Relaxed crystal structures

Lu2Mo2C3 (C2/m), relaxed in r2SCAN:
{"group": "C2/m", "cell": {"a": 11.206, "b": 3.328, "c": 5.576, "beta": 109.27}, "sites": [["Lu", "4i", 0.3841, 0, 0.6822], ["Mo", "4i", 0.1476, 0, 0.8667], ["C", "2a", 0, 0, 0], ["C", "4i", 0.2697, 0, 0.2476]]}

TaNbC2 (C2/m), relaxed in r2SCAN:
{"group": "C2/m", "cell": {"a": 10.485, "b": 3.162, "c": 5.481, "beta": 100.05}, "sites": [["Nb", "4i", 0.3734, 0, 0.1232], ["Ta", "4i", 0.1242, 0, 0.3741], ["C", "2a", 0, 0, 0], ["C", "2d", 0, 0.5, 0.5], ["C", "4i", 0.251, 0, 0.7452]]}
